Relaxed structures: amorphous SiO2/HfO2 with an oxide layer of 75% Sn and 25% Po

Each slab has the added oxide between SiO2 below and HfO2 above. Learned potentials melted, quenched and relaxed it. DFT then relaxed only its middle, for up to 12 steps.

A slab (Hf24O112Po2Si24Sn6), relaxed in r2SCAN:
168
Lattice="10.5 0 0 0 10.5 0 0 0 29" pbc="T T F"
O 3.003 5.303 5.057
O 2.218 7.992 5.091
O 0.328 6.162 5.29
O 0.389 10.054 5.328
O 3.007 0.001 5.62
O 3.948 2.685 5.611
Si 1.937 6.441 5.596
O 8.006 0.011 5.749
O 5.602 4.932 5.838
O 9.13 8.247 5.817
Si 4.059 4.326 5.903
Si 1.809 9.397 5.853
O 8.254 5.712 6.055
Si 9.46 9.825 6.112
Si 9.542 6.713 6.168
Si 3.913 1.186 6.33
O 5.473 0.71 6.486
Si 6.841 5.403 6.835
Si 6.946 0.243 6.992
O 2.064 6.485 7.221
O 3.537 4.511 7.384
O 1.465 8.93 7.416
O 9.767 10.467 7.601
O 6.519 6.773 7.658
O 10.076 6.903 7.695
O 3.166 1.264 7.775
O 7.665 1.368 7.943
O 7.048 4.171 7.89
O 6.835 9.361 7.862
Si 1.074 7.456 8.056
Si 9.141 1.09 8.618
Si 6.793 7.977 8.717
Si 3.471 5.179 8.849
O 10.055 2.446 8.853
O 3.532 9.33 8.905
O 3.782 6.757 8.969
Si 3.41 0.426 9.2
Si 6.319 4.028 9.346
O 8.177 7.713 9.537
O 4.798 4.575 9.557
O 2.028 4.943 9.636
O 1.3 7.449 9.625
O 6.199 2.492 9.794
Si 4.082 8.094 9.768
O 5.698 8.162 9.883
O 4.724 0.68 10.101
O 2.183 0.702 10.227
O 9.293 0.681 10.208
O 7.294 4.809 10.404
Si 9.949 2.192 10.518
Si 1.11 6.046 10.454
O 9.985 5.953 10.622
Si 8.99 7.271 10.865
Si 5.278 1.962 11.094
O 0.839 2.537 11.271
O 3.644 8.091 11.334
O 8.777 2.886 11.376
O 9.935 8.488 11.383
Si 2.235 1.702 11.525
O 3.691 2.504 11.492
Si 7.552 3.859 11.718
O 1.816 6.289 11.875
O 6.031 3.3 12.042
O 7.922 7.133 12.092
O 5.993 0.942 12.256
Si 2.597 7.583 12.491
Po 5.811 9.506 12.646
Si 10.461 8.7 12.906
O 1.606 8.815 12.866
O 2.106 1.092 13.005
O 8.077 4.698 12.996
O 5.859 6.178 13.094
Si 7.485 6.153 13.317
O 4.081 9.696 13.53
Po 4.528 4.702 13.552
O 9.866 10.05 13.567
O 3.334 6.967 13.774
O 10.15 7.379 13.753
O 6.776 9.663 14.432
Hf 2.825 0.262 14.649
O 5.936 3.721 14.552
O 7.854 6.638 14.832
O 4 1.751 15.193
O 8.574 1.771 15.34
O 3.402 4.865 15.345
O 10.22 4.91 15.361
Hf 9.549 10.497 15.433
O 5.24 6.999 15.632
Sn 10.043 6.838 15.653
Sn 3.3 7.354 15.809
Sn 6.829 8.146 15.787
O 1.045 10.362 15.819
O 1.26 2.512 15.868
Hf 6.512 2.537 15.968
O 8.825 8.759 16.038
O 1.367 7.484 16.112
Sn 9.915 3.206 16.237
O 3.693 9.434 16.204
Sn 3.079 3.126 16.354
O 7.89 3.785 16.697
O 5.139 3.553 17.031
O 6.096 1.167 17.597
O 9.922 1.226 17.574
O 9.358 6.619 17.615
O 6.231 8.819 17.558
O 3.088 1.314 17.748
O 3.464 6.673 17.752
Hf 1.231 0.119 17.875
Hf 4.605 10.083 17.996
O 6.481 5.975 18.094
O 10.05 3.826 18.239
O 2.771 3.936 18.215
Sn 8.292 5.011 18.275
Hf 4.647 5.074 18.29
O 0.132 9.223 18.609
O 2.691 9.426 18.669
Hf 9.648 2.158 19.384
O 7.857 3.406 19.404
Hf 6.514 7.68 19.405
Hf 9.81 7.664 19.41
Hf 6.382 2.061 19.46
Hf 3.122 2.392 19.495
Hf 2.968 7.617 19.48
O 8.117 8.688 19.649
O 4.826 8.785 19.586
O 1.155 1.398 19.71
O 4.867 3.506 19.666
O 4.605 0.946 19.872
O 1.177 6.708 19.89
O 8.098 1.001 19.952
O 4.567 6.246 19.979
O 8.262 6.157 19.954
O 2.899 2.2 21.59
O 6.396 2.2 21.587
O 9.897 2.202 21.587
O 2.899 7.447 21.574
O 9.906 7.448 21.571
O 6.403 7.451 21.573
O 2.903 4.918 21.773
O 6.401 4.921 21.766
O 9.901 4.92 21.771
O 2.901 10.172 21.778
O 6.399 10.174 21.782
O 9.902 10.174 21.775
Hf 1.151 0.789 22.069
Hf 4.65 0.789 22.074
Hf 8.152 0.789 22.071
Hf 1.153 6.035 22.054
Hf 4.651 6.037 22.052
Hf 8.152 6.038 22.052
Hf 2.901 3.453 23.172
Hf 6.4 3.456 23.167
Hf 9.899 3.454 23.169
Hf 2.901 8.696 23.162
Hf 6.402 8.698 23.163
Hf 9.903 8.697 23.159
O 1.146 2.155 23.544
O 4.652 2.158 23.547
O 8.149 2.16 23.543
O 1.151 7.399 23.53
O 4.654 7.404 23.525
O 8.154 7.405 23.525
O 1.151 4.598 23.587
O 4.652 4.602 23.588
O 8.148 4.604 23.586
O 1.151 9.841 23.591
O 4.647 9.845 23.596
O 8.154 9.846 23.592

A slab (Hf24O112Po2Si24Sn6), relaxed in r2SCAN:
168
Lattice="10.5 0 0 0 10.5 0 0 0 29" pbc="T T F"
O 5.545 3.432 5.148
O 0.218 3.483 5.143
O 7.656 1.917 5.217
O 2.867 2.865 5.181
O 0.972 0.906 5.28
O 0.403 8.743 5.337
O 8.999 10.304 5.336
O 10.279 6.094 5.454
O 8.203 4.44 5.552
Si 1.363 2.436 5.67
Si 7.058 3.302 5.765
Si 9.795 4.607 5.904
O 2.228 7.192 5.866
Si 0.024 10.211 5.858
Si 4.264 2.882 6.027
Si 7.805 0.562 6.081
Si 0.621 7.326 6.077
O 6.435 10.212 6.077
O 4.045 9.175 6.327
O 4.459 1.349 6.556
Si 3.308 7.849 6.875
Si 5.028 10.358 6.86
O 4.31 6.599 7.165
O 1.403 2.57 7.291
O 6.815 3.069 7.336
O 4.238 3.925 7.285
O 10.083 4.404 7.515
O 0.079 10.281 7.495
O 8.265 0.832 7.627
O 2.075 5.135 7.697
O 0.199 7.421 7.661
Si 3.682 5.298 7.918
Si 1.043 3.939 8.091
O 2.537 8.238 8.264
O 5.268 10.115 8.439
Si 9.358 0.05 8.548
Si 7.063 3.781 8.884
Si 1.153 7.717 8.925
O 6.31 5.265 9.062
O 8.628 9.424 9.449
O 10.116 1.098 9.534
O 8.526 4.104 9.531
O 3.841 5.521 9.476
O 0.965 3.467 9.63
O 5.45 7.706 9.603
O 1.142 6.328 9.751
Si 5.115 9.288 9.847
O 6.344 2.765 9.939
Si 5.262 6.145 9.931
O 1.017 8.879 10.071
Si 0.418 2.157 10.417
O 3.671 9.349 10.642
O 6.313 9.817 10.819
Si 7.925 9.428 10.946
Si 2.195 8.885 11.225
O 1.627 1.57 11.325
Si 1.401 6.042 11.328
O 9.81 2.702 11.486
Si 6.237 3.107 11.542
Sn 8.976 4.512 11.499
O 4.942 6.003 11.548
O 7.893 7.883 11.52
O 2.421 4.835 11.672
O 4.66 3.39 11.794
O 2.199 7.375 11.844
O 7.032 4.561 11.858
O 10.423 5.744 11.921
O 8.684 10.439 11.93
Si 3.953 4.787 12.192
O 6.914 1.995 12.46
O 1.715 9.772 12.462
Si 1.628 0.85 12.8
Hf 8.863 1.594 13.065
Po 6.599 7.385 13.088
O 0.329 1.281 13.632
O 8.967 3.769 13.607
O 2.98 1.116 13.671
O 3.964 4.967 13.763
O 8.196 6.596 14.035
O 7.281 9.043 14.085
O 8.193 1.194 14.865
O 4.536 9.612 14.941
Sn 6.511 0.276 15
Si 3.657 0.594 15.042
O 5.539 6.811 15.113
Sn 8.208 4.798 15.152
O 0.422 5.244 15.188
O 5.006 1.507 15.255
O 6.368 4.224 15.465
Hf 4.537 4.904 15.624
O 0.079 8.016 15.613
Hf 8.669 8.154 15.661
Po 0.699 3.432 15.994
O 2.953 3.52 16.056
O 3.103 6.633 16.079
O 2.571 0.393 16.205
Sn 4.546 8.049 16.283
O 8.375 6.41 16.519
O 7.287 9.652 16.457
O 9.091 3.707 16.639
Sn 1.16 6.59 16.562
O 1.212 4.621 17.614
O 4.482 4.806 17.801
O 5.917 7.729 17.762
O 3.685 8.927 17.843
O 9.295 1.271 17.933
O 8.93 8.562 17.912
O 6.752 1.52 17.973
O 4.04 1.684 18.101
Hf 2.681 0.159 18.217
Hf 2.977 3.48 18.185
O 1.005 7.396 18.324
Sn 7.886 10.337 18.259
Hf 7.971 3.088 18.363
O 7.177 4.95 18.373
O 1.496 2.037 18.482
Hf 7.706 6.826 18.509
O 1.061 10.099 19.279
Hf 4.913 8.328 19.544
Hf 10.366 8.407 19.52
O 6.323 10.005 19.48
Hf 5.367 1.409 19.577
Hf 10.432 1.37 19.57
Hf 5.405 5.007 19.642
O 6.389 3.147 19.828
O 9.195 2.998 19.908
O 3.808 3.425 20.017
O 3.877 6.668 20
O 6.379 6.826 19.995
O 9.091 6.888 19.961
O 9.106 10.191 19.996
O 3.832 10.293 19.984
O 5.043 1.468 21.669
O 10.294 1.469 21.671
O 5.046 4.97 21.671
O 10.296 4.969 21.672
O 5.045 8.468 21.671
O 10.295 8.468 21.67
O 2.516 1.466 21.865
O 7.767 1.466 21.864
O 2.516 4.965 21.866
O 7.768 4.965 21.866
O 2.517 8.464 21.866
O 7.767 8.465 21.866
Hf 3.63 3.215 22.154
Hf 8.882 3.215 22.154
Hf 3.632 6.715 22.155
Hf 8.881 6.716 22.154
Hf 3.63 10.216 22.153
Hf 8.88 10.216 22.153
Hf 1.045 1.464 23.254
Hf 6.294 1.464 23.254
Hf 1.045 4.964 23.257
Hf 6.295 4.964 23.256
Hf 1.045 8.462 23.256
Hf 6.295 8.463 23.255
O 4.999 3.218 23.626
O 10.248 3.218 23.628
O 4.998 6.718 23.63
O 10.248 6.719 23.63
O 4.998 10.219 23.627
O 10.249 10.218 23.628
O 2.191 3.214 23.68
O 7.441 3.214 23.679
O 2.19 6.712 23.679
O 7.439 6.713 23.678
O 2.19 10.214 23.677
O 7.44 10.213 23.677

A slab (Hf24O112Po2Si24Sn6), relaxed in r2SCAN:
168
Lattice="10.5 0 0 0 10.5 0 0 0 29" pbc="T T F"
O 1.528 5.65 5.204
O 10.086 7.745 5.303
O 4.692 8.739 5.345
O 2.357 2.89 5.405
O 7.409 8.107 5.391
O 2.846 0.21 5.452
O 0.362 1.265 5.479
O 3.949 4.829 5.829
O 2.122 8.178 5.823
Si 0.961 7.053 5.885
O 8.904 10.155 5.873
Si 1.901 1.433 5.967
Si 2.369 4.428 5.959
Si 8.849 8.543 6.024
O 8.444 2.309 6.104
O 6.804 4.389 6.117
Si 3.306 9.261 6.051
Si 5.981 8.136 6.155
Si 9.491 1.085 6.324
Si 5.364 5.053 6.598
O 5.612 6.641 6.638
Si 8.04 3.655 6.928
O 9.398 4.539 7.18
O 1.598 4.3 7.414
O 0.579 6.617 7.402
O 6.166 9.104 7.463
O 1.927 1.31 7.6
O 8.875 8.168 7.598
O 3.611 9.394 7.651
O 9.86 1.13 7.912
Si 0.256 5.11 7.918
O 5.057 4.369 8.029
O 7.438 3.297 8.405
O 0.567 9.261 8.396
Si 4.966 9.235 8.541
Si 0.757 1.27 8.716
Si 9.649 8.59 8.956
Si 6.221 4.115 9.178
O 5.186 0.096 9.428
O 0.982 10.238 9.404
O 0.098 4.929 9.499
O 4.862 8.006 9.591
O 6.66 5.582 9.719
O 9.862 7.319 9.932
O 8.896 9.655 9.916
O 0.845 2.216 9.998
O 5.712 3.235 10.45
O 3.264 1.569 10.569
Si 10.089 5.909 10.681
Si 4.493 0.545 10.816
O 3.036 7.019 11.128
Si 4.248 8.075 11.073
Si 1.804 1.73 11.223
O 7.482 8.12 11.432
O 8.835 5.359 11.518
Si 8.515 9.347 11.474
O 3.993 9.617 11.496
Sn 7.063 6.168 11.557
O 1.401 0.316 11.839
O 0.738 6.001 11.804
O 5.388 1.303 11.933
O 7.913 0.254 12.065
Si 5.731 3.051 12.096
O 5.277 7.447 12.194
O 1.645 2.835 12.413
O 5.733 4.827 12.42
Si 2.048 6.69 12.366
O 9.714 8.958 12.483
O 7.194 2.748 12.793
O 9.652 2.107 12.914
Si 8.162 1.493 13.049
O 1.853 8.039 13.182
Sn 0.822 9.686 13.28
O 4.537 3.06 13.359
O 2.598 5.603 13.496
Si 0.579 2.477 13.576
Si 5.89 7.714 13.703
O 7.167 6.719 13.817
O 6.102 9.243 14.091
Po 4.296 0.969 14.2
Sn 4.479 4.9 14.213
O 0.959 1.118 14.412
O 4.679 7.069 14.613
O 8.065 0.984 14.655
O 0.416 3.659 14.656
O 3.039 9.734 14.931
O 0.332 9.436 15.207
Sn 1.264 5.353 15.28
O 5.994 4.774 15.43
O 9.846 6.223 15.444
Hf 7.706 5.651 15.639
O 3.099 4.429 15.683
Sn 6.981 10.032 15.744
O 3.179 1.694 15.908
O 1.725 7.215 15.911
O 8.382 3.824 16.119
Hf 3.55 8.046 16.052
O 8.243 8.53 16.084
Hf 1.697 0.156 16.221
Po 9.183 2.101 16.425
Sn 10.169 7.991 16.413
O 5.377 9.462 16.88
O 1.085 4.6 17.218
O 7.596 0.9 17.284
Hf 2.728 3.184 17.287
O 1.139 1.755 17.387
O 4.103 6.735 17.375
O 7.604 6.272 17.487
O 2.782 9.433 17.466
O 0.104 9.751 17.676
O 0.312 7.187 18.305
O 3.793 1.616 18.486
O 9.303 2.453 18.548
Hf 4.418 10.014 18.524
O 3.954 4.223 18.604
Hf 0.644 5.225 19.048
Hf 7.615 1.396 19.337
O 6.511 2.994 19.337
Hf 4.136 6.433 19.261
Hf 0.599 1.603 19.374
O 1.529 3.338 19.419
Hf 7.743 6.588 19.384
O 8.729 8.296 19.549
O 4.589 8.362 19.459
Hf 0.064 8.924 19.462
O 5.845 0.442 19.836
Hf 4.641 2.799 19.752
O 1.803 0.043 19.887
O 9.269 5.389 19.89
O 5.906 5.754 19.944
O 2.271 5.897 19.942
O 9.424 0.321 19.968
O 0.524 1.64 21.574
O 4.025 1.639 21.576
O 7.527 1.641 21.575
O 0.527 6.888 21.573
O 4.026 6.889 21.571
O 7.525 6.891 21.573
O 0.53 4.362 21.77
O 4.028 4.362 21.77
O 7.528 4.364 21.769
O 0.532 9.613 21.771
O 4.028 9.612 21.771
O 7.528 9.614 21.77
Hf 2.281 0.227 22.061
Hf 5.778 0.228 22.06
Hf 9.28 0.227 22.058
Hf 2.279 5.477 22.058
Hf 5.778 5.477 22.057
Hf 9.279 5.477 22.056
Hf 0.528 2.89 23.159
Hf 4.028 2.892 23.16
Hf 7.529 2.892 23.158
Hf 0.529 8.14 23.158
Hf 4.028 8.139 23.158
Hf 7.527 8.141 23.157
O 2.276 1.599 23.53
O 5.778 1.599 23.53
O 9.279 1.595 23.53
O 2.28 6.848 23.527
O 5.777 6.848 23.528
O 9.277 6.845 23.528
O 2.279 4.04 23.587
O 5.779 4.039 23.584
O 9.278 4.037 23.581
O 2.279 9.289 23.589
O 5.778 9.288 23.586
O 9.279 9.285 23.581

A slab (Hf24O112Po2Si24Sn6), relaxed in r2SCAN:
168
Lattice="10.5 0 0 0 10.5 0 0 0 29" pbc="T T F"
O 2.196 9.582 5.021
O 3.457 1.497 5.161
O 4.907 9.695 5.18
O 2.229 6.995 5.306
O 3.56 4.339 5.404
O 10.252 8.343 5.537
Si 3.481 10.419 5.592
Si 1.383 8.343 5.74
O 7.583 8.795 5.791
Si 3.714 2.834 6.09
Si 2.72 5.62 6.07
O 10.402 2.577 6.301
Si 6.082 9.27 6.256
O 9.355 0.16 6.377
O 1.267 4.969 6.391
Si 9.071 9.065 6.447
O 5.261 2.635 6.611
O 6.335 0.138 7.072
Si 0.986 3.529 7.065
O 5.471 8.047 7.12
Si 9.438 1.567 7.157
O 2.467 2.821 7.187
O 3.37 10.364 7.232
O 7.912 2.169 7.31
O 3.667 6.087 7.317
O 1.453 8.596 7.346
Si 6.341 1.71 7.427
O 9.073 8.654 8.036
Si 4.519 7.212 8.129
Si 2.511 9.425 8.25
O 0.241 3.894 8.438
O 10.253 1.353 8.551
O 9.43 6.233 8.777
O 3.45 8.221 8.84
O 5.991 1.662 9.016
O 5.591 6.351 9.016
O 7.83 4.457 9.173
Si 9.509 4.693 9.25
Si 9.395 7.738 9.316
O 1.821 10.42 9.274
Si 0.762 1.041 9.762
Si 6.422 5.136 9.753
O 5.378 3.942 9.976
O 0.254 8.25 10.018
O 1.555 2.363 10.218
Si 5.468 2.376 10.356
O 8.258 7.745 10.486
O 4.009 1.823 10.768
O 9.941 4.524 10.792
O 10.446 0.505 11.034
O 6.702 5.76 11.222
O 2.487 8.915 11.279
Si 2.663 2.506 11.395
Si 1.071 8.136 11.415
O 6.418 2.088 11.658
O 1.303 6.6 11.702
Si 7.74 6.86 11.745
O 2.989 4.031 11.789
O 8.473 9.975 12.241
Si 9.667 4.657 12.39
Po 4.143 8.61 12.395
Si 10.028 10.363 12.439
O 8.861 6.08 12.597
O 0.292 8.917 12.631
O 2.127 1.663 12.669
O 8.901 3.319 12.841
O 6.959 7.87 12.76
Sn 2.31 5.45 12.929
O 6.067 10.279 12.968
Si 6.12 1.447 13.117
O 3.817 6.787 13.068
Si 7.391 9.365 13.239
O 0.454 4.753 13.378
O 4.689 1.781 13.707
O 10.217 0.709 13.782
O 3.39 9.599 13.885
O 7.316 1.638 14.238
Hf 2.95 1.054 14.322
Sn 9.361 2.38 14.531
O 7.797 9.377 14.792
O 2.513 5.165 14.887
O 0.597 2.872 15.409
O 8.844 4.294 15.45
O 5.598 4.394 15.408
O 3.132 2.546 15.741
Sn 7.246 5.365 15.828
O 10.182 6.663 15.754
Po 0.457 8.583 15.841
Sn 0.457 4.789 15.886
O 2.015 0.252 16.049
Sn 7.241 0.372 15.966
Hf 3.828 4.363 16.187
O 8.942 1.396 16.337
O 6.336 7.025 16.281
O 2.145 7.796 16.407
O 5.532 1.117 16.547
O 1.918 4.965 17.337
Hf 2.368 1.6 17.395
O 7.413 9.901 17.649
O 7.168 5.076 17.828
O 4.202 5.664 17.834
O 0.009 9.024 17.764
O 10.323 3.687 17.905
O 4.068 3.109 17.991
Hf 2.485 6.902 18.168
O 4.211 8.097 18.186
Hf 9.38 1.938 18.328
Hf 5.937 6.858 18.258
Sn 5.527 1.703 18.443
O 7.422 2.48 18.398
O 7.949 7.501 18.523
O 3.614 0.589 18.582
O 0.798 1.058 18.562
O 0.325 6.549 18.603
Si 9.341 6.949 19.138
Hf 7.577 9.474 19.502
Hf 0.434 9.811 19.536
Hf 7.438 4.202 19.611
Hf 3.977 4.419 19.644
Hf 0.615 4.548 19.577
Hf 4.192 9.463 19.611
O 5.9 0.21 19.709
O 9.136 0.307 19.655
O 2.214 8.674 19.826
O 5.786 5.519 19.856
O 9.077 5.563 19.928
O 2.428 5.763 19.884
O 2.203 3.222 20.018
O 5.885 8.246 20.039
O 5.629 3.006 20.099
O 9.332 3.074 20.108
O 9.5 8.281 20.122
O 0.53 4.247 21.746
O 4.029 4.246 21.747
O 7.531 4.248 21.747
O 0.529 9.496 21.728
O 4.026 9.494 21.728
O 7.528 9.495 21.73
O 0.531 1.724 21.937
O 4.034 1.722 21.936
O 7.533 1.724 21.938
O 0.53 6.969 21.929
O 4.031 6.97 21.931
O 7.53 6.969 21.93
Hf 2.283 2.838 22.233
Hf 5.782 2.838 22.233
Hf 9.281 2.84 22.233
Hf 2.281 8.087 22.213
Hf 5.781 8.086 22.212
Hf 9.281 8.085 22.213
Hf 0.532 0.249 23.316
Hf 4.032 0.248 23.316
Hf 7.532 0.249 23.317
Hf 0.53 5.505 23.326
Hf 4.03 5.506 23.327
Hf 7.53 5.506 23.327
O 2.279 4.214 23.701
O 5.78 4.214 23.701
O 9.279 4.214 23.702
O 2.28 6.655 23.746
O 5.78 6.656 23.748
O 9.28 6.655 23.748
O 2.282 9.461 23.681
O 5.779 9.46 23.68
O 9.284 9.459 23.681
O 2.282 1.399 23.752
O 5.784 1.399 23.755
O 9.282 1.398 23.755

A slab (Hf24O112Po2Si24Sn6), relaxed in r2SCAN:
168
Lattice="10.5 0 0 0 10.5 0 0 0 30" pbc="T T F"
O 2.8 1.732 5.479
O 3.78 4.45 5.572
O 2.109 9.531 5.712
O 5.702 6.305 5.827
O 2.849 6.98 5.904
Si 4.111 5.93 6.223
Si 3.501 2.99 6.261
O 8.087 7.658 6.298
Si 2.239 0.499 6.41
O 0.204 7.961 6.61
Si 1.842 8.138 6.553
O 8.111 5.045 6.7
Si 7.133 6.383 6.7
O 0.777 1.049 6.837
O 4.866 2.257 6.752
O 9.102 10.183 6.815
O 8.94 2.442 7.125
Si 9.228 8.556 7.067
Si 9.775 1.052 7.424
O 2.535 3.349 7.526
O 3.264 0.193 7.691
Si 8.142 3.76 7.725
O 4.159 5.885 7.847
O 6.579 3.515 8.003
O 2.259 8.384 8.122
Si 5.511 2.351 8.226
O 6.653 6.576 8.242
O 4.837 8.443 8.256
Si 3.508 9.333 8.585
Si 5.133 6.892 8.69
O 8.918 8.432 8.658
O 6.283 1.079 8.871
O 9.939 0.973 9.044
Si 2.794 3.078 9.095
O 8.663 4.085 9.236
O 4.367 2.756 9.295
O 1.79 1.945 9.549
O 2.496 4.41 10.002
O 3.504 9.721 10.124
Si 0.383 1.575 10.22
O 4.927 6.603 10.234
Si 8.606 8.591 10.234
Si 6.771 0.735 10.38
O 7.7 9.938 10.394
Si 8.61 3.394 10.713
O 7.867 7.293 10.85
O 7.538 2.109 10.878
O 10.093 2.789 10.918
O 9.966 8.83 11.096
O 5.51 0.383 11.382
O 0.834 0.592 11.387
Si 2.531 4.583 11.602
Si 4.23 9.859 11.563
Si 4.747 6.798 11.822
O 8.223 4.42 11.89
O 4.639 8.392 12.1
O 3.408 5.901 12.161
O 3.213 3.241 12.252
O 1.146 4.783 12.378
Sn 7.866 6.26 12.546
O 1.083 7.385 12.64
Si 10.437 8.463 12.598
O 3.106 10.431 12.555
O 5.925 6.181 12.706
Si 1.568 0.369 12.79
O 9.094 7.798 13.349
O 0.535 9.767 13.454
O 8.848 1.142 13.833
O 1.691 1.665 13.767
Po 7.105 2.002 13.779
Si 2.878 2.834 13.803
Sn 1.668 5.957 13.931
O 6.124 0.413 14.513
O 4.225 2.505 14.598
O 8.046 5.735 14.555
O 2.395 4.125 14.737
O 2.562 7.308 15.011
O 10.16 2.929 15.437
O 0.296 5.648 15.373
O 3.791 10.042 15.397
Hf 10.022 0.958 15.644
O 7.328 2.797 15.604
Po 9.227 7.135 15.573
Si 5.114 0.32 15.792
O 7.348 7.874 16.089
Hf 2.501 8.82 16.202
O 1.056 10.185 16.228
O 8.505 10.227 16.158
Sn 7.25 4.556 16.402
Hf 3.847 3.387 16.553
Sn 0.802 3.942 16.623
O 5.337 4.955 16.61
O 4.926 1.615 16.745
Si 7.376 9.302 16.837
O 5.862 9.845 16.897
O 2.11 2.312 16.965
O 8.714 5.754 17.01
O 2.482 4.922 17.328
O 10.031 1.497 17.606
O 2.493 8.197 18.052
Hf 1.539 0.676 18.361
O 7.823 9.235 18.408
O 4.536 3.291 18.504
O 7.317 4.238 18.453
O 0.017 4.379 18.453
O 3.474 0.037 18.624
O 7.078 1.432 18.637
O 0.035 6.954 18.675
O 0.02 9.866 18.799
Hf 5.069 1.29 18.88
Hf 5.311 5.29 18.9
Sn 8.85 0.542 18.965
Hf 1.864 6.018 19.032
Sn 8.793 5.852 19.095
O 6.833 6.746 19.074
O 3.918 6.58 19.356
O 1.438 1.971 19.744
Hf 3.38 8.706 19.977
Hf 7.191 8.434 20.239
Hf 0.134 8.455 20.244
O 9.023 2.077 20.262
Hf 7.145 3.027 20.286
Hf 0.192 3.335 20.257
O 5.354 9.354 20.325
O 8.895 7.312 20.526
O 1.83 7.408 20.517
O 5.561 1.884 20.637
O 5.764 4.632 20.635
O 8.867 4.579 20.631
O 1.648 4.757 20.557
O 1.851 9.878 20.586
O 8.722 9.853 20.665
O 0.135 3.445 22.314
O 3.635 3.444 22.311
O 7.135 3.443 22.313
O 0.134 8.694 22.311
O 3.636 8.692 22.311
O 7.135 8.693 22.312
O 0.135 0.721 22.508
O 3.635 0.72 22.507
O 7.136 0.721 22.509
O 0.136 5.972 22.505
O 3.635 5.97 22.509
O 7.137 5.97 22.508
Hf 1.885 4.858 22.796
Hf 5.385 4.858 22.796
Hf 8.886 4.857 22.796
Hf 1.884 10.108 22.793
Hf 5.385 10.107 22.796
Hf 8.884 10.109 22.796
Hf 0.136 2.194 23.897
Hf 3.636 2.193 23.895
Hf 7.135 2.195 23.897
Hf 0.136 7.443 23.894
Hf 3.636 7.444 23.896
Hf 7.137 7.442 23.895
O 1.885 1.047 24.319
O 5.385 1.047 24.32
O 8.886 1.049 24.321
O 1.888 3.488 24.268
O 5.381 3.488 24.269
O 8.882 3.49 24.271
O 1.884 6.297 24.321
O 5.386 6.297 24.321
O 8.888 6.297 24.321
O 1.884 8.738 24.267
O 5.385 8.738 24.269
O 8.884 8.738 24.269
